Relaxed surfaces of TiZr3Si6Te2In4 (P21/m)

Miller indices refer to the conventional cell with roughly a = 7.3 Å, b = 3.6 Å, c = 24.5 Å, beta = 94.3°. A slab's termination, or an adsorbate's site, needn't be the most stable one. Unless it was free, the lattice is the bulk crystal's, which may come from another functional.

A (210) slab (40 In, 60 Si, 20 Te, 10 Ti and 30 Zr atoms), relaxed in r2SCAN+rVV10:
160
Lattice="10.3188 0 0 -1.3023 24.4473 0 0 0 27.01" pbc="T T F"
Te 4.534 6.669 7.478
Te 9.706 6.652 7.473
Si 6.974 1.009 7.682
Si 5.69 21.361 7.686
Si 8.451 21.424 7.707
Si 1.996 1.009 7.834
In 3.524 14.347 7.836
In 8.696 14.39 7.843
Si 0.647 21.437 7.797
Si 3.169 21.479 7.759
Zr 9.683 1.62 7.936
Ti 4.507 1.622 8.026
Zr 1.96 5.65 8.173
Zr 7.116 5.679 8.168
Te 1.885 17.861 8.242
Te 7.058 17.914 8.255
In 0.365 9.507 8.445
In 5.529 9.526 8.435
In 2.96 11.09 8.401
In 8.135 11.111 8.405
Zr -0.657 19.222 8.646
Zr 4.452 19.205 8.62
Si 4.357 23.667 8.604
In 0.897 13.211 8.75
In 6.072 13.236 8.746
Si -0.631 23.637 8.694
Zr 7.02 23.289 8.99
Ti 1.87 23.287 9.071
Si 3.233 3.561 9.218
Si 5.799 3.599 9.202
Si 8.394 3.62 9.244
Si 0.689 3.58 9.261
Si 5.756 21.061 10.127
Si 0.611 21.106 10.193
Si 3.181 21.068 10.16
Si 8.4 21.096 10.158
Si 4.484 0.799 10.318
Si 9.801 0.793 10.42
In 1.907 15.588 10.436
In 7.058 15.61 10.432
Ti 1.953 1.531 10.471
Zr 7.107 1.495 10.468
Zr 4.52 5.71 10.538
Zr 9.697 5.7 10.558
Te 1.956 7.133 10.555
Te 7.119 7.129 10.563
In 4.042 13.189 11.035
In 9.208 13.202 11.047
Te -0.683 17.505 11.038
Te 4.482 17.516 11.037
In 4.02 9.647 11.099
In 9.17 9.655 11.105
In 1.446 11.21 11.203
In 6.605 11.229 11.199
Zr 1.893 18.863 11.181
Zr 7.071 18.877 11.175
Ti -0.657 23.031 11.498
Zr 4.501 23.059 11.514
Si 1.833 23.722 11.527
Si 7.159 23.697 11.643
Si 3.217 3.568 11.75
Si 0.657 3.541 11.772
Si 5.816 3.592 11.757
Si 8.417 3.561 11.793
Si 0.597 20.874 12.685
Si 3.204 20.852 12.692
Si 5.804 20.875 12.698
Si 8.359 20.899 12.684
Si 1.855 0.785 12.861
Si 7.179 0.747 13.02
Zr 4.516 1.409 12.958
Ti 9.672 1.438 12.958
In 1.64 13.475 13.12
In 6.795 13.51 13.101
Zr 1.949 5.619 13.189
Zr 7.127 5.619 13.203
Te 4.538 6.931 13.251
Te 9.699 6.943 13.26
In 4.32 15.219 13.425
In 9.505 15.221 13.44
In 2.121 9.091 13.585
In 7.255 9.089 13.57
Te 7.06 17.367 13.75
Te 1.903 17.379 13.759
Zr -0.686 18.691 13.807
Zr 4.492 18.691 13.821
In -0.355 10.8 13.909
In 4.801 10.835 13.89
Si -0.738 23.563 13.99
Zr 1.925 22.901 14.052
Ti 7.087 22.872 14.052
Si 4.586 23.525 14.149
Si 0.637 3.435 14.312
Si 5.843 3.436 14.325
Si 8.4 3.411 14.326
Si 3.237 3.458 14.318
Si 8.343 20.749 15.217
Si 5.784 20.769 15.238
Si 0.625 20.719 15.253
Si 3.224 20.742 15.26
Si 9.6 0.613 15.367
Si 4.608 0.588 15.483
Zr 1.94 1.251 15.496
Ti 7.098 1.279 15.512
Zr 4.548 5.447 15.829
Zr 9.689 5.433 15.835
In -0.165 13.081 15.811
In 4.995 13.1 15.806
In 2.42 14.664 15.911
In 7.59 14.655 15.905
Te 1.959 6.794 15.973
Te 7.124 6.805 15.972
In 2.399 11.121 15.975
In 7.551 11.108 15.963
Te -0.678 17.181 16.447
Te 4.485 17.177 16.455
Zr 1.921 18.6 16.472
Zr 7.062 18.61 16.452
Zr -0.666 22.815 16.542
Ti 4.488 22.779 16.539
In 4.534 8.722 16.574
In 9.701 8.7 16.578
Si 6.958 23.517 16.59
Si 1.956 23.511 16.692
Si 5.829 3.204 16.817
Si 0.685 3.249 16.883
Si 3.259 3.242 16.85
Si 8.36 3.215 16.852
Si 5.752 20.73 17.749
Si 0.642 20.711 17.808
Si 3.208 20.749 17.791
Si 8.365 20.69 17.766
Ti 4.57 1.023 17.939
Zr 9.739 1.021 18.02
Si 7.072 0.673 18.316
In 0.369 11.074 18.264
In 5.544 11.099 18.26
Si 2.084 0.643 18.406
Zr 1.989 5.105 18.39
Zr 7.098 5.088 18.364
In 3.48 13.22 18.609
In 8.625 13.199 18.605
In 0.912 14.784 18.575
In 6.076 14.803 18.565
Te 4.556 6.449 18.768
Te 9.701 6.396 18.755
Zr -0.675 18.631 18.842
Zr 4.481 18.66 18.837
Ti 1.934 22.688 18.984
Zr 7.077 22.69 19.074
Si 5.794 2.873 19.213
In 8.063 9.92 19.167
In 2.917 9.964 19.174
Si 4.445 23.301 19.176
Si 3.271 2.831 19.251
Si 0.751 2.949 19.324
Si 8.309 2.887 19.303
Si -0.533 23.301 19.328
Te 1.906 17.641 19.532
Te 7.054 17.658 19.537

A (013) slab (32 In, 48 Si, 16 Te, 8 Ti and 24 Zr atoms), relaxed in r2SCAN+rVV10 with the first 46 atoms held:
128
Lattice="7.3022 0 0 -1.8403 26.7503 0 0 0 28.3601" pbc="T T F"
In 1.821 16.875 11.726
In 5.466 16.871 11.724
Zr 3.651 3.926 11.917
Ti 0 3.965 11.934
Zr 1.817 8.508 11.972
Zr 5.486 8.507 11.972
Zr -0.024 22.714 12.344
Zr 3.644 22.713 12.344
Ti 0 0.506 12.382
Zr 3.651 0.545 12.4
In 3.641 14.346 12.59
In -0.005 14.35 12.592
Si 1.8 5.842 12.775
Si 5.506 5.841 12.774
Si 1.812 24.615 13.196
Si 5.462 24.649 13.211
Si 1.71 2.578 13.31
Si 5.593 2.578 13.31
Te 1.811 20.706 13.442
Te 5.463 20.694 13.437
In 1.818 11.888 13.486
In 5.468 11.895 13.489
Te -0.001 9.037 14.206
Te 3.651 9.025 14.201
In -0.006 17.836 14.154
In 3.644 17.842 14.156
Si 1.709 0.403 14.333
Si 5.592 0.403 14.333
Si 0 5.082 14.432
Si 3.65 5.116 14.447
Si -0.044 23.89 14.869
Si 3.662 23.889 14.868
In 1.821 15.385 15.053
In 5.466 15.381 15.051
Zr 3.651 2.435 15.243
Ti 0 2.475 15.261
Zr 1.817 7.018 15.299
Zr 5.486 7.017 15.298
Zr -0.024 21.224 15.671
Zr 3.644 21.223 15.671
Zr 1.811 25.805 15.726
Ti 5.461 25.766 15.709
In -0.005 12.86 15.919
In 3.641 12.856 15.917
Si 1.8 4.351 16.102
Si 5.506 4.35 16.101
Te 3.702 11.366 6.729
Si 1.636 3.599 7.717
Si 5.665 3.598 7.717
Si -0.006 7.867 7.845
Si 3.658 7.875 7.88
In 4.115 19.864 7.858
In -0.107 12.376 8.189
Si 1.765 0.039 8.307
Si 5.538 0.039 8.306
Zr 5.442 9.839 8.539
Zr 1.856 9.86 8.511
Zr 3.651 5.294 8.613
In 5.988 17.677 8.629
In 1.653 18.205 8.64
Ti 0.003 5.401 8.753
In 2.726 13.086 8.829
Zr 3.652 2.063 9.039
Ti 0 2.054 9.125
In 3.627 15.922 9.194
Zr -0.032 24.303 9.158
Zr 3.651 24.3 9.15
Si 1.799 7.282 9.412
Si 5.503 7.273 9.419
In 0.419 15.282 9.377
Si 1.812 26.18 9.821
Si 5.46 26.203 9.89
Si 1.724 3.982 10.01
Si 5.58 3.982 10.009
Te 1.804 22.205 9.959
Te 5.466 22.19 9.965
In 5.368 13.441 10.319
Te 0.014 10.469 10.724
Te 3.642 10.466 10.72
In -0.027 19.452 10.928
Si 1.729 1.83 10.998
Si 5.573 1.831 10.999
In 3.618 19.27 11.002
Si 0.003 6.558 11.138
Si 3.652 6.58 11.131
Si -0.047 25.386 11.603
Si 3.666 25.383 11.6
Si 1.808 23.15 16.512
Si 5.462 23.173 16.498
Si 1.732 1.159 16.641
Si 5.572 1.157 16.64
In 1.85 10.3 16.746
In 5.518 10.473 16.681
Te 1.803 19.224 16.92
Te 5.46 19.229 16.929
Te 0.005 7.522 17.546
Si 3.733 25.75 17.624
Si -0.113 25.751 17.623
Si 0.002 3.533 17.743
Te 3.645 7.457 17.727
Si 3.654 3.577 17.881
In 1.648 14.471 18.025
In 5.485 14.211 18.201
Si -0.037 22.457 18.219
Si 3.652 22.454 18.216
Ti 0 0.919 18.489
In 3.651 16.719 18.539
Zr 3.652 0.911 18.577
In -0.129 16.779 18.622
Zr 1.731 5.438 18.656
Zr 5.579 5.444 18.662
Ti 5.461 24.346 18.893
In 0.146 11.808 19.017
In 3.257 12.142 19.015
Zr 1.809 24.426 19.046
Zr -0.022 19.847 19.141
Zr 3.628 19.836 19.128
Si 1.757 2.849 19.308
Si 5.55 2.851 19.307
In 4.943 9.826 19.657
Si 1.812 21.854 19.777
Si 5.453 21.934 19.787
Si -0.19 26.126 19.918
Si 3.81 26.125 19.919
In 0.442 8.681 20.405
Te 1.801 18.098 20.64
Te 5.438 18.147 20.694
Te -0.005 5.785 20.99

A (211) slab (40 In, 60 Si, 20 Te, 10 Ti and 30 Zr atoms), relaxed in r2SCAN+rVV10:
160
Lattice="10.3188 0 0 1.2734 24.7191 0 0 0 27.2506" pbc="T T F"
Te 1.943 7.428 7.122
Te 7.087 7.443 7.133
Si 8.277 0.293 7.678
Zr 9.674 6.412 7.748
Si 3.305 0.216 7.836
Zr 4.51 6.379 7.751
Zr 1.927 24.322 7.818
Ti 7.072 24.304 7.899
In 0.93 15.037 8.134
In 6.083 15.027 8.132
In 2.831 10.197 8.33
In 7.988 10.205 8.327
In 5.415 11.735 8.42
In 10.578 11.741 8.415
Si 5.815 4.218 8.639
Si 0.709 4.269 8.633
Si 8.309 4.298 8.631
Si 8.321 22.097 8.627
Si 5.751 22.171 8.646
Si 3.204 4.223 8.653
Si 3.245 22.123 8.68
Si 10.931 22.056 8.668
Te 4.477 18.551 8.914
Te 9.643 18.569 8.941
Si 6.962 1.703 9.031
In 3.467 13.89 9.018
In 8.631 13.901 9.014
Si 1.982 1.645 9.173
Ti 4.479 2.117 9.536
Zr 9.636 2.09 9.477
Zr 1.921 19.821 9.486
Zr 7.049 19.825 9.452
Zr 1.948 6.228 10.106
Zr 7.079 6.249 10.1
Te 4.515 7.667 10.245
Te 9.686 7.662 10.252
Ti 4.496 23.898 10.302
Zr 9.649 23.906 10.268
Si 7.025 24.556 10.321
Si 2.026 24.51 10.428
In 4.496 16.118 10.859
In 9.644 16.13 10.853
In 1.381 10.133 11.009
In 6.551 10.12 11.011
Si 0.659 3.995 11.115
Si 3.239 3.981 11.112
Si 5.772 4.018 11.103
Si 8.407 4.026 11.097
Si 3.186 21.635 11.112
Si 5.773 21.613 11.078
Si 8.328 21.586 11.09
Si 10.985 21.605 11.122
In 9.133 11.665 11.249
In 6.57 13.629 11.242
In 3.977 11.647 11.253
In 1.415 13.634 11.25
Te 1.902 17.921 11.684
Te 7.062 17.939 11.676
Si 4.429 1.097 11.83
Zr 4.477 19.291 11.929
Zr 9.653 19.29 11.946
Si 9.757 1.07 11.955
Zr 7.098 1.741 11.967
Ti 1.941 1.772 11.965
Zr 4.523 5.902 12.718
Zr 9.7 5.891 12.722
Ti 1.905 23.388 12.762
Zr 7.066 23.419 12.77
Si 4.41 24.05 12.808
Te 1.951 7.204 12.907
Te 7.113 7.191 12.906
Si 9.734 24.026 12.952
In 4.194 13.744 13.341
In 9.354 13.769 13.333
In 4.704 9.304 13.434
In 9.846 9.308 13.42
Si 0.659 3.573 13.617
Si 3.202 3.6 13.614
Si 5.825 3.619 13.634
Si 8.405 3.593 13.638
Si 3.187 21.126 13.612
Si 5.767 21.1 13.617
Si 8.39 21.119 13.637
Si 10.933 21.146 13.634
In 1.746 15.411 13.831
In 6.888 15.415 13.817
In 2.238 10.95 13.917
In 7.398 10.975 13.91
Si 1.858 0.693 14.299
Te 4.479 17.528 14.344
Te 9.641 17.515 14.344
Si 7.182 0.669 14.443
Zr 4.526 1.301 14.48
Ti 9.687 1.331 14.488
Zr 1.892 18.828 14.528
Zr 7.069 18.817 14.532
Zr 1.939 5.429 15.304
Zr 7.115 5.428 15.322
Ti 9.651 22.947 15.286
Zr 4.494 22.978 15.283
Si 1.836 23.649 15.296
Si 7.163 23.622 15.421
Te 4.53 6.78 15.575
Te 9.69 6.798 15.566
In 5.022 11.09 16.009
In 10.178 11.085 16.001
In 2.459 13.054 16.001
In 7.615 13.072 15.997
Si 0.607 3.115 16.129
Si 8.406 3.084 16.138
Si 5.82 20.701 16.148
Si 8.353 20.738 16.138
Si 10.933 20.724 16.136
Si 3.264 3.133 16.16
Si 5.819 3.106 16.173
In 5.041 14.599 16.239
In 10.211 14.586 16.242
Si 3.185 20.693 16.154
In 1.948 8.589 16.397
In 7.096 8.601 16.392
Si 9.566 0.209 16.822
Si 4.567 0.163 16.929
Ti 7.096 0.821 16.949
Zr 1.943 0.813 16.983
Te 1.906 17.058 16.999
Te 7.077 17.052 17.005
Zr 9.644 18.491 17.145
Zr 4.513 18.47 17.151
Ti 7.114 22.602 17.715
Zr 4.544 4.895 17.798
Zr 9.671 4.899 17.764
Zr 1.956 22.629 17.773
Si 9.61 23.074 18.078
In 2.961 10.818 18.236
In 8.125 10.829 18.232
Si 4.63 23.016 18.22
Te 1.949 6.15 18.309
Te 7.116 6.169 18.336
Si 5.841 2.548 18.604
Si 3.271 2.622 18.623
Si 8.347 2.596 18.571
Si 0.661 2.663 18.582
Si 3.283 20.421 18.62
Si 10.884 20.45 18.617
Si 5.777 20.501 18.611
Si 8.388 20.496 18.597
In 1.014 12.979 18.836
In 6.177 12.985 18.831
In 3.604 14.514 18.924
In 8.761 14.523 18.921
In 5.509 9.692 19.119
In 10.662 9.682 19.117
Ti 4.52 0.415 19.352
Zr 9.665 0.398 19.432
Si 8.287 24.504 19.415
Zr 1.918 18.308 19.502
Zr 7.082 18.34 19.5
Si 3.315 24.426 19.573
Te 4.505 17.277 20.117
Te 9.65 17.291 20.128

A (21-2) slab (40 In, 60 Si, 20 Te, 10 Ti and 30 Zr atoms), relaxed in r2SCAN+rVV10:
160
Lattice="10.3188 0 0 3.8651 24.7158 0 0 0 27.2632" pbc="T T F"
Te 4.522 17.488 7.13
Te 9.667 17.476 7.138
Si 10.855 24.624 7.684
Zr 9.684 0.599 7.824
Zr 7.089 18.539 7.755
Zr 12.254 18.505 7.755
Si 5.883 24.703 7.842
Ti 4.511 0.616 7.905
In 3.509 9.896 8.133
In 8.673 9.864 8.147
In 5.424 14.713 8.334
In 10.577 14.724 8.339
In 2.843 13.181 8.415
In 8.016 13.17 8.432
Si 5.759 2.823 8.634
Si 3.287 20.648 8.64
Si 10.888 20.62 8.636
Si 8.394 20.699 8.645
Si 3.19 2.749 8.653
Si 0.683 2.797 8.686
Si 8.37 2.865 8.675
Si 5.782 20.694 8.66
Te 1.915 6.368 8.92
Te 7.081 6.352 8.95
In 6.058 11.018 9.018
In 11.209 11.024 9.026
Si 9.54 23.214 9.037
Si 4.56 23.273 9.179
Zr 4.487 5.095 9.459
Zr 9.678 5.1 9.493
Ti 7.057 22.8 9.542
Zr 12.214 22.827 9.483
Zr 4.527 18.69 10.112
Zr 9.659 18.669 10.106
Te 7.094 17.25 10.25
Si 4.464 0.365 10.328
Ti 1.935 1.023 10.308
Zr 7.088 1.014 10.274
Te 12.266 17.257 10.26
Si 9.783 0.411 10.435
In 1.931 8.8 10.862
In 7.076 8.792 10.866
In 3.971 14.787 11.015
In 9.133 14.801 11.018
Si 0.624 3.285 11.119
Si 3.211 3.307 11.084
Si 5.766 3.334 11.097
Si 8.424 3.316 11.128
Si 5.818 20.937 11.118
Si 8.35 20.899 11.109
Si 10.986 20.892 11.103
Si 13.556 20.922 11.121
In 4.006 11.287 11.253
In 9.158 11.284 11.257
In 6.564 13.265 11.256
In 11.719 13.261 11.251
Te 4.5 6.98 11.683
Te 9.659 6.999 11.69
Si 7.007 23.82 11.836
Zr 1.915 5.629 11.935
Zr 7.091 5.63 11.953
Ti 4.519 23.145 11.971
Zr 9.676 23.177 11.973
Si 12.334 23.847 11.961
Zr 7.102 19.015 12.724
Zr 12.279 19.027 12.729
Si 1.849 0.87 12.814
Zr 4.504 1.502 12.777
Ti 9.662 1.532 12.769
Te 4.53 17.713 12.913
Te 9.692 17.726 12.912
Si 7.173 0.895 12.958
In 6.784 11.165 13.344
In 11.948 11.172 13.348
In 7.28 15.615 13.435
In 12.434 15.606 13.428
Si 0.625 3.794 13.619
Si 3.205 3.821 13.623
Si 5.828 3.801 13.643
Si 8.371 3.774 13.64
Si 5.78 21.318 13.62
Si 8.403 21.298 13.64
Si 10.983 21.325 13.645
Si 13.556 21.345 13.623
In 4.328 9.503 13.828
In 9.493 9.513 13.835
In 9.979 13.947 13.915
In 4.825 13.953 13.919
Si 4.436 24.224 14.305
Te 1.916 7.392 14.351
Te 7.078 7.405 14.35
Si 9.76 24.248 14.449
Zr 4.506 6.103 14.539
Zr 9.648 6.092 14.534
Zr 7.104 23.617 14.487
Ti 12.265 23.587 14.494
Si 9.593 1.271 15.302
Zr 1.933 1.942 15.29
Ti 7.089 1.974 15.292
Zr 4.517 19.488 15.31
Zr 9.693 19.489 15.328
Si 4.601 1.298 15.427
Te 7.109 18.139 15.58
Te 12.268 18.12 15.573
In 5.044 11.853 16.007
In 10.208 11.857 16.012
In 2.45 13.834 16.007
In 7.603 13.831 16.011
Si 5.79 4.182 16.145
Si 8.371 4.196 16.142
Si 10.984 21.834 16.144
Si 13.503 21.803 16.135
Si 3.258 4.219 16.155
Si 10.941 4.227 16.16
In 2.475 10.317 16.245
In 7.638 10.331 16.249
Si 5.842 21.784 16.166
Si 8.397 21.811 16.179
In 4.532 16.327 16.397
In 9.677 16.319 16.401
Si 12.144 24.708 16.829
Si 3.279 0.038 16.936
Te 4.514 7.868 17.013
Te 9.661 7.861 17.003
Zr 4.52 24.104 16.989
Ti 9.674 24.096 16.955
Zr 1.95 6.45 17.157
Zr 7.081 6.429 17.151
Ti 4.552 2.318 17.722
Zr 9.713 2.291 17.78
Zr 7.121 20.023 17.804
Zr 12.249 20.019 17.77
Si 7.048 1.845 18.084
Si 2.069 1.905 18.226
In 5.55 14.1 18.245
In 10.718 14.094 18.237
Te 4.527 18.767 18.314
Te 9.693 18.75 18.344
Si 3.215 4.419 18.618
Si 5.826 4.424 18.603
Si 0.72 4.499 18.627
Si 8.321 4.47 18.624
Si 5.849 22.295 18.63
Si 10.925 22.322 18.577
Si 13.557 22.254 18.588
Si 8.418 22.37 18.61
In 3.592 11.949 18.831
In 8.765 11.938 18.848
In 6.184 10.406 18.929
In 11.35 10.395 18.925
In 8.099 15.222 19.13
In 2.935 15.254 19.116
Si 5.725 0.415 19.421
Ti 7.097 24.502 19.358
Zr 12.243 24.52 19.439
Zr 4.519 6.58 19.508
Zr 9.673 6.613 19.508
Si 0.754 0.494 19.579
Te 1.942 7.642 20.125
Te 7.086 7.63 20.133

A (211) slab (40 In, 60 Si, 20 Te, 10 Ti and 30 Zr atoms), relaxed in r2SCAN+rVV10:
160
Lattice="10.3188 0 0 1.2734 24.7191 0 0 0 27.6172" pbc="T T F"
In 2.516 14.002 7.674
In 7.678 13.992 7.67
Si 8.257 21.905 7.794
Si 11.023 21.958 7.821
Si 3.216 21.975 7.909
Si 5.741 22.01 7.875
Si 6.977 1.28 8.074
Te 4.451 18.35 8.075
Te 9.625 18.403 8.093
Si 2.001 1.276 8.227
In 5.136 12.661 8.227
In 10.301 12.653 8.224
Te 4.547 7.019 8.315
Te 9.718 7.003 8.31
Zr 9.687 1.878 8.38
Ti 4.513 1.876 8.467
Zr 1.915 19.699 8.612
Zr 7.021 19.684 8.584
Zr 1.97 5.899 8.91
Zr 7.126 5.926 8.908
Si 6.934 24.151 8.873
Si 1.948 24.121 8.965
Zr 9.598 23.743 9.224
Ti 4.448 23.733 9.306
In 5.32 9.713 9.607
In 10.481 9.698 9.605
In 2.66 11.315 9.612
In 7.827 11.31 9.608
In 4.141 15.771 9.731
In 9.294 15.787 9.704
Si 3.242 3.739 9.79
Si 0.693 3.754 9.826
Si 5.802 3.776 9.77
Si 8.406 3.795 9.82
Si 5.752 21.442 10.241
Si 8.329 21.439 10.206
Si 10.971 21.469 10.24
Si 3.184 21.48 10.275
In 1.478 14.145 10.573
In 6.645 14.137 10.572
Si 4.488 0.885 10.69
Si 9.805 0.873 10.795
Ti 1.956 1.615 10.893
Zr 7.11 1.579 10.886
Te 1.881 17.841 10.879
Te 7.049 17.852 10.88
Zr 4.458 19.173 11.106
Zr 9.636 19.187 11.1
Zr 4.532 5.79 11.273
Zr 9.71 5.78 11.292
Te 1.966 7.231 11.381
Te 7.127 7.224 11.388
Ti 1.918 23.309 11.715
Zr 7.076 23.336 11.731
Si 4.409 23.999 11.789
Si 9.735 23.966 11.901
Si 0.661 3.527 12.334
Si 3.221 3.559 12.314
Si 5.82 3.578 12.323
In 4.12 9.901 12.314
In 9.277 9.892 12.313
In 4.142 13.375 12.306
In 9.297 13.393 12.297
Si 8.421 3.549 12.356
In 1.5 11.504 12.512
In 6.669 11.504 12.506
Si 3.174 21.073 12.747
Si 10.931 21.096 12.745
Si 5.775 21.048 12.75
Si 8.38 21.073 12.76
Si 1.857 0.693 13.224
In 1.863 15.394 13.241
In 6.997 15.398 13.235
Si 7.181 0.644 13.379
Zr 4.518 1.314 13.365
Ti 9.674 1.345 13.369
Te 9.636 17.461 13.544
Te 4.478 17.474 13.554
Zr 1.895 18.815 13.717
Zr 7.072 18.813 13.73
Zr 1.944 5.501 13.887
Zr 7.122 5.499 13.9
Te 4.539 6.84 14.063
Te 9.699 6.853 14.074
Ti 9.661 22.97 14.248
Si 1.835 23.67 14.238
Zr 4.499 23.001 14.252
In 2.019 8.916 14.382
In 7.154 8.921 14.376
Si 7.16 23.622 14.393
Si 0.636 3.241 14.858
Si 5.842 3.241 14.87
Si 8.404 3.219 14.872
Si 3.242 3.266 14.867
In 2.347 12.811 15.111
In 7.517 12.81 15.105
In 4.875 10.94 15.311
In 10.038 10.921 15.32
In 4.897 14.414 15.303
In 10.058 14.422 15.304
Si 3.197 20.737 15.294
Si 5.796 20.755 15.303
Si 8.356 20.787 15.284
Si 10.914 20.765 15.261
Si 9.6 0.348 15.716
Si 4.608 0.315 15.829
Zr 1.941 0.978 15.886
Ti 7.099 1.005 15.902
Te 1.889 17.091 16.229
Te 7.05 17.083 16.237
Zr 4.485 18.524 16.345
Zr 9.626 18.535 16.325
Zr 4.558 5.141 16.512
Zr 9.699 5.127 16.518
Te 1.967 6.462 16.738
Te 7.135 6.474 16.738
Zr 1.906 22.735 16.731
Ti 7.061 22.699 16.724
Si 9.531 23.441 16.823
Si 4.529 23.43 16.927
In 2.372 10.177 17.045
In 7.538 10.169 17.044
Si 5.832 2.834 17.343
Si 8.364 2.845 17.377
Si 0.688 2.875 17.411
Si 3.265 2.872 17.377
Si 3.214 20.538 17.848
Si 10.929 20.519 17.797
Si 5.774 20.576 17.827
Si 8.323 20.56 17.791
In 4.875 8.544 17.886
In 10.041 8.527 17.914
In 1.19 13.004 18.009
In 6.356 13 18.005
In 3.697 14.601 18.011
In 8.854 14.616 18.012
Ti 4.569 0.581 18.311
Zr 9.738 0.571 18.393
Si 2.082 0.163 18.744
Si 7.068 0.193 18.653
Zr 1.891 18.388 18.71
Zr 7.047 18.415 18.707
Zr 1.996 4.63 19.033
Zr 7.102 4.615 19.006
Ti 4.503 22.438 19.151
Zr 9.648 22.436 19.238
Te 4.47 17.295 19.302
Te 9.618 17.312 19.307
In 3.881 11.654 19.39
In 9.035 11.661 19.393
Si 7.016 23.038 19.39
Te 9.71 5.911 19.524
Te 4.565 5.965 19.542
Si 2.039 23.035 19.543
Si 3.276 2.304 19.742
Si 5.801 2.339 19.709
Si 0.759 2.409 19.823
Si 8.313 2.357 19.797
In 1.339 10.322 19.947
In 6.5 10.312 19.943

A (21-2) slab (40 In, 60 Si, 20 Te, 10 Ti and 30 Zr atoms), relaxed in r2SCAN+rVV10:
160
Lattice="10.3188 0 0 3.8651 24.7158 0 0 0 27.6079" pbc="T T F"
In 6.821 11.41 7.553
Si 3.106 3.267 7.741
Si 0.592 3.189 7.811
Si 5.899 3.24 7.778
Si 8.409 3.221 7.85
Te 4.512 6.635 7.917
Te 9.649 6.861 7.939
Si 6.974 23.936 8.096
Si 12.313 23.939 8.244
In 2.723 9.156 8.287
In 9.631 12.32 8.335
Te 4.514 18.338 8.339
Te 9.683 18.292 8.364
Zr 9.677 23.347 8.407
Zr 1.879 5.518 8.46
Zr 7.131 5.506 8.516
Ti 4.504 23.358 8.495
Si 1.796 1.085 8.861
In 4.356 12.371 8.891
Si 7.129 1.103 8.961
Zr 7.102 19.356 8.983
Zr 12.256 19.369 9.003
Zr 4.464 1.494 9.209
Ti 9.629 1.494 9.29
In 7.274 14.161 9.43
In 12.454 14.353 9.496
In 9.847 15.524 9.467
In 4.809 15.613 9.514
In 9.636 9.312 9.842
Si 5.78 21.492 9.841
Si 8.395 21.473 9.884
Si 10.992 21.512 9.897
Si 13.547 21.527 9.856
Si 3.198 3.81 10.141
Si 0.623 3.803 10.174
Si 5.846 3.779 10.182
Si 8.38 3.762 10.212
In 11.914 11.468 10.312
In 4.768 9.675 10.527
In 7.326 11.273 10.529
Te 7.078 7.404 10.746
Si 4.483 24.376 10.707
Te 1.92 7.377 10.753
Si 9.798 24.389 10.81
Zr 7.103 23.696 10.916
Ti 12.266 23.662 10.921
Zr 4.516 6.077 10.975
Zr 9.657 6.09 10.996
Zr 4.506 19.499 11.368
Zr 9.683 19.509 11.378
Te 7.094 18.084 11.473
Te 12.252 18.067 11.484
Zr 1.94 1.946 11.704
Ti 7.1 1.972 11.691
Si 9.591 1.287 11.777
Si 4.598 1.322 11.889
In 4.21 12.134 12.369
In 4.189 15.647 12.388
In 9.374 15.591 12.388
Si 5.808 21.72 12.388
Si 13.527 21.746 12.377
Si 8.41 21.752 12.42
Si 10.966 21.77 12.396
In 9.486 12.098 12.489
In 6.76 13.856 12.478
In 11.939 13.955 12.513
Si 3.25 4.23 12.684
Si 5.804 4.207 12.675
Si 8.364 4.228 12.676
Si 10.969 4.25 12.68
In 1.866 10.022 12.962
In 7.051 9.964 13.194
Si 12.173 24.615 13.238
Te 4.505 7.82 13.427
Te 9.677 7.824 13.425
Zr 4.515 23.999 13.39
Ti 9.669 23.968 13.394
Si 7.18 24.667 13.391
Zr 1.946 6.497 13.636
Zr 7.088 6.509 13.62
Zr 7.112 19.818 13.988
Zr 12.254 19.83 13.972
Si 7.02 1.66 14.217
Zr 9.685 2.328 14.218
Ti 4.531 2.359 14.214
Te 4.523 18.503 14.183
Te 9.695 18.507 14.18
Si 2.027 1.712 14.37
In 7.149 16.363 14.413
In 12.334 16.305 14.646
Si 5.836 22.099 14.932
Si 8.396 22.12 14.933
Si 10.95 22.097 14.924
Si 13.55 22.077 14.928
In 2.261 12.372 15.095
In 7.44 12.471 15.13
In 4.714 14.229 15.119
Si 3.234 4.557 15.212
Si 5.79 4.575 15.188
Si 8.392 4.607 15.22
Si 10.992 4.581 15.231
In 4.826 10.736 15.22
In 10.011 10.68 15.22
In 9.99 14.193 15.239
Si 5.736 0.289 15.719
Si 0.744 0.324 15.831
Ti 7.1 24.355 15.917
Zr 12.26 24.381 15.904
Te 7.106 8.243 16.135
Te 1.948 8.26 16.124
Zr 4.517 6.818 16.23
Zr 9.694 6.828 16.24
Zr 4.543 20.237 16.612
Zr 9.684 20.25 16.633
Zr 7.097 2.631 16.692
Ti 1.934 2.665 16.686
Si 4.402 1.938 16.798
Si 9.717 1.951 16.901
Te 7.122 18.923 16.862
Te 12.28 18.95 16.855
In 6.874 15.054 17.079
In 9.432 16.652 17.081
In 12.605 14.859 17.296
Si 8.354 22.548 17.425
Si 13.577 22.524 17.434
Si 5.82 22.565 17.396
Si 11.002 22.517 17.467
Si 3.208 4.815 17.711
Si 5.805 4.854 17.724
Si 8.42 4.835 17.767
Si 10.972 4.8 17.752
In 4.564 17.015 17.766
In 9.391 10.714 18.094
In 4.353 10.803 18.141
In 12.064 11.974 18.111
In 6.926 12.166 18.178
Ti 0.705 0.117 18.318
Zr 5.871 0.117 18.399
Si 3.206 0.508 18.647
Zr 1.944 6.958 18.605
Zr 7.098 6.971 18.625
Si 8.539 0.526 18.747
In 9.844 13.956 18.717
Ti 9.696 2.969 19.112
Zr 7.069 20.821 19.092
Zr 12.321 20.809 19.148
Zr 4.523 2.98 19.201
Te 4.517 8.035 19.244
Te 9.686 7.989 19.269
In 4.569 14.007 19.273
In 11.477 17.171 19.321
Si 1.887 2.388 19.364
Si 7.226 2.391 19.512
Te 4.551 19.466 19.669
Te 9.688 19.692 19.691
Si 5.791 23.106 19.758
Si 8.301 23.087 19.83
Si 13.608 23.138 19.797
Si 11.094 23.06 19.867
In 7.379 14.917 20.055
